Relaxed surfaces of Co5Ga2Au2 (I4/mmm)

Miller indices refer to the conventional cell with roughly a = 2.9 Å, c = 28.1 Å. A slab's termination, or an adsorbate's site, needn't be the most stable one. Unless it was free, the lattice is the bulk crystal's, which may come from another functional.

A (001) slab (2 Au, 5 Co and 2 Ga atoms, net moment 8 μB), relaxed in r2SCAN:
9
Lattice="2.839 0 0 0 2.839 0 0 0 26.6631" pbc="T T F"
Au 0 0 7.144
Co 1.419 1.419 8.928
Ga 0 0 10.489
Co 1.419 1.419 11.983
Co 0 0 13.332
Co 1.419 1.419 14.68
Ga 0 0 16.174
Co 1.419 1.419 17.735
Au 0 0 19.519

A (001) slab with CO2H added as an adsorbate (10 Au, 1 C, 25 Co, 10 Ga, 1 H and 2 O atoms, net moment 40.1 μB), relaxed in r2SCAN with the first 25 atoms held:
49
Lattice="2.839 5.678 0 -5.678 2.839 0 0 0 26.6631" pbc="T T F"
Au 0 0 5.894
Au -2.839 2.839 5.894
Au 0 2.839 5.894
Au -2.839 5.678 5.894
Au 0 5.678 5.894
Co -1.419 1.419 7.678
Co -4.258 4.258 7.678
Co -1.419 4.258 7.678
Co 1.419 4.258 7.678
Co -1.419 7.097 7.678
Ga 0 0 9.239
Ga -2.839 2.839 9.239
Ga 0 2.839 9.239
Ga -2.839 5.678 9.239
Ga 0 5.678 9.239
Co -1.419 1.419 10.733
Co -4.258 4.258 10.733
Co -1.419 4.258 10.733
Co 1.419 4.258 10.733
Co -1.419 7.097 10.733
Co 0 0 12.082
Co -2.839 2.839 12.082
Co 0 2.839 12.082
Co -2.839 5.678 12.082
Co 0 5.678 12.082
Co -1.419 1.419 13.433
Co -4.258 4.26 13.432
Co -1.419 4.257 13.432
Co 1.419 4.258 13.432
Co -1.42 7.097 13.436
Ga -2.844 2.844 14.919
Ga 0 2.84 14.907
Ga -2.834 5.672 14.919
Ga 0.004 5.681 14.92
Ga 2.835 5.674 14.919
Co -1.391 1.447 16.478
Co -1.388 4.223 16.484
Co 1.392 4.226 16.484
Co -4.287 4.287 16.482
Co -1.421 7.095 16.472
Au -2.851 2.842 18.241
Au 0.002 5.698 18.243
Au -2.847 8.48 18.241
Au -2.82 5.661 18.254
Au 0.008 2.848 18.421
C 0.069 2.541 20.499
H 0.745 4.301 20.705
O -0.271 1.492 20.961
O 0.505 3.545 21.262

A (001) slab with CO2H added as an adsorbate (10 Au, 1 C, 25 Co, 10 Ga, 1 H and 2 O atoms, net moment 39.9 μB), relaxed in r2SCAN with the first 25 atoms held:
49
Lattice="2.839 5.678 0 -5.678 2.839 0 0 0 26.6631" pbc="T T F"
Au 0 0 5.894
Au -2.839 2.839 5.894
Au 0 2.839 5.894
Au -2.839 5.678 5.894
Au 0 5.678 5.894
Co -1.419 1.419 7.678
Co -4.258 4.258 7.678
Co -1.419 4.258 7.678
Co 1.419 4.258 7.678
Co -1.419 7.097 7.678
Ga 0 0 9.239
Ga -2.839 2.839 9.239
Ga 0 2.839 9.239
Ga -2.839 5.678 9.239
Ga 0 5.678 9.239
Co -1.419 1.419 10.733
Co -4.258 4.258 10.733
Co -1.419 4.258 10.733
Co 1.419 4.258 10.733
Co -1.419 7.097 10.733
Co 0 0 12.082
Co -2.839 2.839 12.082
Co 0 2.839 12.082
Co -2.839 5.678 12.082
Co 0 5.678 12.082
Co -1.435 1.414 13.425
Co -4.252 4.232 13.438
Co -1.421 4.267 13.435
Co 1.432 4.281 13.429
Co -1.418 7.097 13.46
Ga 0.009 2.869 14.816
Ga -2.844 5.615 14.895
Ga -0.011 0.008 14.959
Ga -2.855 2.848 14.976
Ga 0.065 5.734 14.976
Co -1.281 1.599 16.369
Co 1.427 4.073 16.427
Co -1.23 4.257 16.407
Co -4.413 4.428 16.443
Co -1.606 6.953 16.413
Au -2.906 2.876 17.997
Au -0.011 0.019 18.149
Au 0.065 5.767 18.122
Au -2.801 5.695 18.329
Au -0.059 2.927 18.382
O -3.116 5.261 20.5
O 0.301 2.612 20.56
C -4.24 5.269 21.058
H -4.226 5.088 22.147
